Relaxed structures: P42/mbc PdSe(001) on F-43m InP(100)

1 cell of PdSe(001) on 8 of InP(100), with [010] along [001]; the film is strained by +1.1% and +1.1% in the plane and −1.1% along its normal. The learned potential PET-MAD placed the film on the substrate, for up to three pairs of terminations. DFT then relaxed up to 6 Å on each side of the interface, with the rest of the substrate held and the rest of the film rigid, and the same atoms of each slab alone.

The strained slab of P42/mbc PdSe(001) alone (84 Pd and 84 Se atoms), relaxed in r2SCAN+rVV10:
168
Lattice="8.3241 8.3241 0 -8.3241 8.3241 0 0 0 35.84" pbc="T T F"
Pd 6.9 7.145 6.73
Pd -3.095 4.461 6.827
Pd -1.484 1.617 6.948
Se -5.585 8.701 6.887
Se 2.706 4.248 6.964
Se -0.613 13.177 6.964
Pd 1.189 2.364 7.117
Se 0.849 7.075 7.051
Se 0.839 10.159 7.095
Pd -3.19 12.914 7.106
Pd 1.231 14.915 7.097
Se -0.664 4.059 7.213
Se -2.835 6.916 7.152
Se 4.516 10.409 7.285
Se 2.846 13.14 7.33
Se 4.512 7.005 7.446
Pd 2.683 8.658 7.397
Se -2.685 10.473 7.438
Pd -1.006 8.56 7.484
Se 0.199 0.244 7.907
Pd 0.181 5.663 8.939
Pd -4.391 9.479 8.9
Pd 1.593 11.66 8.904
Pd 3.319 5.41 9.02
Pd -4.134 6.036 9.042
Pd -1.516 11.992 9.037
Pd -2.523 3.033 9.148
Pd 5.908 8.126 9.091
Se -2.808 10.471 10.542
Se 2.51 13.374 10.537
Se -0.862 4.073 10.6
Se 4.362 7.006 10.632
Se 0.82 7.15 10.733
Se -5.897 8.731 10.699
Pd -1.102 8.698 10.683
Pd 2.665 8.781 10.712
Se 0.742 10.33 10.726
Pd 0.828 2.292 10.84
Se 7.547 8.738 10.828
Pd 0.823 15.162 10.823
Se 2.564 4.012 10.933
Se -2.836 6.97 10.924
Se -0.931 13.477 10.935
Se 4.425 10.523 10.964
Pd -1.9 5.315 12.495
Pd 1.556 5.629 12.495
Pd 5.676 6.063 12.495
Pd -4.418 8.013 12.493
Pd 6.034 9.498 12.496
Pd -4.065 11.445 12.495
Pd 0.049 11.87 12.495
Pd 3.511 12.188 12.495
Se 2.579 4.017 14.062
Se -2.804 6.998 14.063
Se 4.414 10.508 14.065
Se -0.97 13.486 14.061
Pd 0.815 2.304 14.244
Se 0.799 7.158 14.223
Se -5.927 8.743 14.24
Pd 2.684 8.744 14.228
Pd -1.07 8.76 14.226
Se 7.535 8.76 14.242
Se 0.813 10.347 14.222
Pd 0.797 15.197 14.238
Se -0.951 4.039 14.399
Se 4.395 6.979 14.405
Se -2.787 10.525 14.403
Se 2.561 13.467 14.4
Pd -2.635 3.136 15.969
Pd 3.501 5.298 15.971
Pd 0.062 5.653 15.969
Pd -4.083 6.048 15.967
Pd 6.006 8.004 15.969
Pd -4.403 9.508 15.968
Pd 1.546 11.85 15.97
Pd -1.89 12.205 15.97
Se -0.952 4.038 17.537
Se 4.395 6.982 17.536
Se -2.789 10.526 17.536
Se 2.562 13.468 17.54
Pd 0.812 2.305 17.697
Se 0.797 7.157 17.717
Se -5.927 8.745 17.699
Pd 2.68 8.745 17.712
Pd -1.073 8.762 17.715
Se 7.533 8.759 17.698
Se 0.811 10.347 17.716
Pd 0.796 15.199 17.702
Se 2.577 4.016 17.878
Se -2.805 6.995 17.874
Se 4.414 10.507 17.875
Se -0.969 13.487 17.878
Pd -1.9 5.315 19.445
Pd 1.556 5.629 19.445
Pd 5.676 6.063 19.444
Pd -4.418 8.013 19.443
Pd 6.034 9.498 19.445
Pd -4.065 11.445 19.445
Pd 0.049 11.87 19.445
Pd 3.511 12.188 19.445
Se 2.579 4.017 21.012
Se -2.804 6.998 21.012
Se 4.414 10.508 21.015
Se -0.97 13.486 21.01
Pd 0.815 2.304 21.194
Se 0.799 7.158 21.173
Se -5.927 8.743 21.189
Pd 2.684 8.744 21.178
Pd -1.07 8.76 21.175
Se 7.535 8.76 21.192
Se 0.813 10.347 21.171
Pd 0.797 15.197 21.188
Se -0.951 4.039 21.349
Se 2.561 13.467 21.35
Se 4.395 6.979 21.354
Se -2.787 10.525 21.352
Pd -2.635 3.136 22.918
Pd 3.501 5.298 22.921
Pd 0.062 5.653 22.918
Pd -4.083 6.048 22.916
Pd 6.006 8.004 22.918
Pd -4.403 9.508 22.918
Pd 1.546 11.85 22.92
Pd -1.89 12.205 22.919
Se -0.918 4 24.43
Se 2.523 13.511 24.431
Se 4.395 6.981 24.471
Se -2.791 10.526 24.474
Se -5.914 8.742 24.648
Pd 2.674 8.738 24.638
Pd -1.075 8.765 24.638
Pd 0.82 2.3 24.674
Se 0.791 7.158 24.689
Se 7.511 8.769 24.66
Se 0.812 10.345 24.683
Pd 0.78 15.209 24.673
Se -2.782 6.978 24.766
Se 4.38 10.53 24.763
Se 2.56 4.055 24.857
Se -0.949 13.447 24.856
Pd -1.784 5.269 26.282
Pd 3.372 12.227 26.282
Pd 5.651 6.029 26.366
Pd -4.399 7.968 26.361
Pd 5.979 9.529 26.369
Pd -4.056 11.454 26.377
Pd 1.541 5.677 26.477
Pd 0.06 11.815 26.473
Se 4.209 10.539 27.848
Pd 0.85 2.365 27.901
Se -2.675 6.919 27.856
Pd 0.721 15.126 27.908
Se 2.638 4.029 27.992
Pd 2.628 8.645 27.99
Pd -1.079 8.797 28.024
Se -1.056 13.443 27.992
Se -6.011 8.713 28.103
Se 7.575 8.774 28.126
Se -0.731 4.177 28.207
Se 4.225 6.735 28.233
Se 2.308 13.317 28.205
Se 0.754 7.126 28.315
Se 0.798 10.324 28.296
Se -2.668 10.711 28.262
Pd -3.775 8.737 28.992
Pd 5.32 8.717 28.972
Pd -2.693 3.385 29.295
Pd -4.041 5.715 29.326

The interface (64 In, 64 P, 84 Pd and 84 Se atoms), relaxed in r2SCAN+rVV10:
296
Lattice="8.3241 8.3241 0 -8.3241 8.3241 0 0 0 61.44" pbc="T T F"
P 0.004 6.188 6.919
P -4.158 10.35 6.919
P 4.166 10.35 6.919
P 0.004 14.512 6.919
In -1.606 6.25 8.741
In -5.768 10.411 8.741
In 2.556 10.412 8.741
In -1.606 14.574 8.741
In 1.602 6.253 8.751
In -2.56 10.415 8.751
In 5.764 10.415 8.751
In 1.603 14.577 8.751
P 2.081 4.167 10.149
P -2.081 8.329 10.149
P 6.243 8.329 10.149
P 2.081 12.491 10.149
P -2.086 4.17 10.153
P -6.248 8.332 10.153
P 2.076 8.332 10.153
P -2.086 12.494 10.153
In -0.003 0.025 11.648
In -0.002 4.137 11.644
In -4.165 4.187 11.648
In 4.159 4.187 11.648
In -4.164 8.3 11.644
In -0.003 8.349 11.648
In 4.16 8.3 11.644
In -0.002 12.461 11.644
P 0 2.081 13.112
P -4.162 6.243 13.112
P 0 6.243 13.112
P 4.162 6.243 13.112
P -4.162 10.405 13.112
P 0 10.405 13.112
P 4.162 10.405 13.112
P 0 14.567 13.112
In -2.081 2.081 14.584
In 2.081 2.081 14.584
In -6.243 6.243 14.584
In -2.081 6.243 14.584
In 2.081 6.243 14.584
In 6.243 6.243 14.584
In -2.081 10.405 14.584
In 2.081 10.405 14.584
P -2.081 4.162 16.055
P 2.081 4.162 16.055
P -6.243 8.324 16.055
P -2.081 8.324 16.055
P 2.081 8.324 16.055
P 6.243 8.324 16.055
P -2.081 12.486 16.055
P 2.081 12.486 16.055
In 0 0 17.527
In -4.162 4.162 17.527
In 0 4.162 17.527
In 4.162 4.162 17.527
In -4.162 8.324 17.527
In 0 8.324 17.527
In 4.162 8.324 17.527
In 0 12.486 17.527
P 0 2.081 18.998
P -4.162 6.243 18.998
P 0 6.243 18.998
P 4.162 6.243 18.998
P -4.162 10.405 18.998
P 0 10.405 18.998
P 4.162 10.405 18.998
P 0 14.567 18.998
In -2.081 2.081 20.47
In 2.081 2.081 20.47
In -6.243 6.243 20.47
In -2.081 6.243 20.47
In 2.081 6.243 20.47
In 6.243 6.243 20.47
In -2.081 10.405 20.47
In 2.081 10.405 20.47
P -2.081 4.162 21.941
P 2.081 4.162 21.941
P -6.243 8.324 21.941
P -2.081 8.324 21.941
P 2.081 8.324 21.941
P 6.243 8.324 21.941
P -2.081 12.486 21.941
P 2.081 12.486 21.941
In 0 0 23.413
In -4.162 4.162 23.413
In 0 4.162 23.413
In 4.162 4.162 23.413
In -4.162 8.324 23.413
In 0 8.324 23.413
In 4.162 8.324 23.413
In 0 12.486 23.413
P 0 2.081 24.884
P -4.162 6.243 24.884
P 0 6.243 24.884
P 4.162 6.243 24.884
P -4.162 10.405 24.884
P 0 10.405 24.884
P 4.162 10.405 24.884
P 0 14.567 24.884
In -2.086 6.189 26.335
In -2.062 10.612 26.262
In -2.091 2.143 26.394
In 2.063 2.08 26.379
In 2.088 6.215 26.38
In 6.22 6.307 26.4
In 2.097 10.401 26.441
In 2.085 14.432 26.364
P -2.094 8.418 27.482
P -6.135 8.223 27.701
P 1.94 4.171 27.891
P 2.215 8.266 27.931
P 6.228 8.451 27.887
P -2.01 12.545 27.857
P -2.108 4.244 28.039
P 1.732 12.433 27.974
In -0.054 8.515 28.983
In -4.064 8.745 29.115
In -4.191 12.069 29.164
In 0.11 16.32 29.169
In 3.919 12.588 29.255
In 0.009 3.879 29.648
In 4.263 8.075 29.556
In -0.681 13.743 29.898
P -2.086 7.48 30.332
P 5.039 5.771 30.427
Pd 1.555 12.152 30.436
P 0.989 1.688 30.507
P -0.171 10.575 30.453
Pd -2.254 5.076 30.564
Pd -5.066 10.33 30.923
Pd -2.307 10.035 31.202
Se -2.169 2.874 32.075
Se -4.113 5.95 32.249
Se 2.746 7.581 32.182
Pd 4.317 9.48 32.231
Se 2.588 4.08 32.346
Se 6.038 7.736 32.271
Se 0.776 14.121 32.265
Se -0.308 5.63 32.441
Se -0.118 9.254 32.402
Pd -5.9 7.639 32.492
Se 2.612 11.215 32.546
Se 0.768 1.115 32.736
Pd 4.413 5.817 32.652
Pd -2.087 7.405 32.676
Se -2.215 12.309 32.723
Se -3.941 9.104 32.849
Pd 1.215 6.922 33.995
Pd -1.369 4.179 34.084
Pd 7.337 8.512 34.141
Pd 3.629 12.848 34.077
Pd 1.674 2.826 34.227
Pd 0.916 10.465 34.196
Pd -0.527 13.291 34.203
Pd -3.304 10.853 34.375
Se -0.398 5.909 35.612
Se 0.688 1.149 35.779
Se -4.021 6.104 35.824
Pd -2.107 7.674 35.839
Se 2.641 7.761 35.81
Se 2.574 11.362 35.754
Se -2.251 12.537 35.799
Pd 4.274 5.911 35.858
Pd -5.893 7.711 35.922
Se 5.868 7.758 35.905
Pd 4.278 9.616 35.927
Se -3.998 9.255 36.035
Se -2.289 3.014 36.074
Se 2.546 4.161 36.08
Se -0.428 9.508 36.065
Se 0.709 14.306 36.072
Pd -0.589 2.139 37.637
Pd -3.28 4.661 37.638
Pd 0.862 5.052 37.637
Pd 1.175 8.508 37.637
Pd -4.764 10.858 37.635
Pd -1.332 11.211 37.637
Pd 1.61 12.628 37.636
Pd -0.908 15.325 37.637
Se -2.27 3.042 39.207
Se 2.545 4.147 39.205
Se -0.436 9.53 39.204
Se 0.709 14.306 39.202
Pd 4.307 5.881 39.367
Se -4.017 6.162 39.384
Pd -5.904 7.749 39.38
Pd -2.15 7.767 39.386
Se 2.705 7.751 39.365
Se 5.894 7.765 39.363
Se -4.035 9.349 39.381
Pd 4.29 9.636 39.37
Se 0.689 1.189 39.542
Se -0.414 6 39.541
Se 2.526 11.347 39.546
Se -2.252 12.489 39.544
Pd 1.594 2.868 41.108
Pd -1.317 4.317 41.111
Pd 1.2 7.013 41.111
Pd 7.396 8.498 41.112
Pd 0.844 10.453 41.113
Pd -3.27 10.873 41.11
Pd 3.55 12.958 41.111
Pd -0.572 13.385 41.111
Se 0.691 1.189 42.681
Se -0.415 6 42.679
Se 2.529 11.346 42.678
Se -2.252 12.487 42.678
Se -4.018 6.16 42.84
Pd -5.902 7.747 42.844
Pd -2.148 7.763 42.839
Se -4.032 9.349 42.84
Pd 4.309 5.879 42.856
Se 2.704 7.749 42.858
Se 5.894 7.763 42.858
Pd 4.292 9.632 42.853
Se -2.27 3.041 43.016
Se 2.542 4.147 43.016
Se -0.438 9.529 43.02
Se 0.709 14.306 43.02
Pd -0.589 2.139 44.587
Pd -3.28 4.661 44.587
Pd 0.862 5.052 44.587
Pd 1.175 8.508 44.586
Pd -4.764 10.858 44.584
Pd -1.332 11.211 44.587
Pd 1.61 12.628 44.586
Pd -0.908 15.325 44.586
Se -2.27 3.042 46.156
Se 2.545 4.147 46.154
Se -0.436 9.53 46.154
Se 0.709 14.306 46.152
Pd 4.307 5.881 46.317
Se -4.017 6.162 46.334
Pd -5.904 7.749 46.329
Pd -2.15 7.767 46.336
Se 2.705 7.751 46.314
Se 5.894 7.765 46.313
Se -4.035 9.349 46.331
Pd 4.29 9.636 46.319
Se 0.689 1.189 46.492
Se -0.414 6 46.491
Se 2.526 11.347 46.496
Se -2.252 12.489 46.494
Pd 1.594 2.868 48.058
Pd -1.317 4.317 48.06
Pd 1.2 7.013 48.06
Pd 7.396 8.498 48.061
Pd 0.844 10.453 48.062
Pd -3.27 10.873 48.059
Pd 3.55 12.958 48.06
Pd -0.572 13.385 48.061
Se 0.734 1.151 49.573
Se -0.453 6.034 49.572
Se 2.528 11.347 49.613
Se -2.252 12.485 49.616
Pd 4.312 5.877 49.78
Se -4.008 6.139 49.801
Pd -5.893 7.731 49.815
Se 2.704 7.743 49.831
Pd -2.154 7.772 49.816
Se 5.891 7.764 49.825
Se -4.036 9.362 49.79
Pd 4.285 9.626 49.78
Se -2.248 3.008 49.905
Se 2.525 4.17 49.907
Se -0.398 9.512 49.998
Se 0.669 14.327 49.998
Pd -0.55 2 51.424
Pd 0.816 5.167 51.424
Pd -3.248 4.607 51.51
Pd -4.809 10.877 51.503
Pd -1.323 11.22 51.519
Pd 1.576 12.603 51.507
Pd 1.224 8.492 51.619
Pd -0.963 15.335 51.615
Se -2.239 2.837 52.989
Se 2.465 4.277 52.997
Pd -5.976 7.672 53.05
Pd -2.089 7.802 53.042
Se -0.424 9.59 53.134
Pd 4.192 9.58 53.132
Se 0.666 14.22 53.134
Pd 4.344 5.873 53.165
Se -4.065 9.265 53.245
Se 0.54 0.936 53.346
Se -4.003 6.202 53.268
Se -0.276 6.221 53.349
Se 5.87 7.75 53.437
Se 2.281 11.176 53.374
Se -2.066 12.608 53.404
Se 2.673 7.706 53.457
Pd -4.04 11.501 54.133
Pd 4.264 12.271 54.113
Pd -1.068 4.258 54.437
Pd 1.261 2.911 54.467
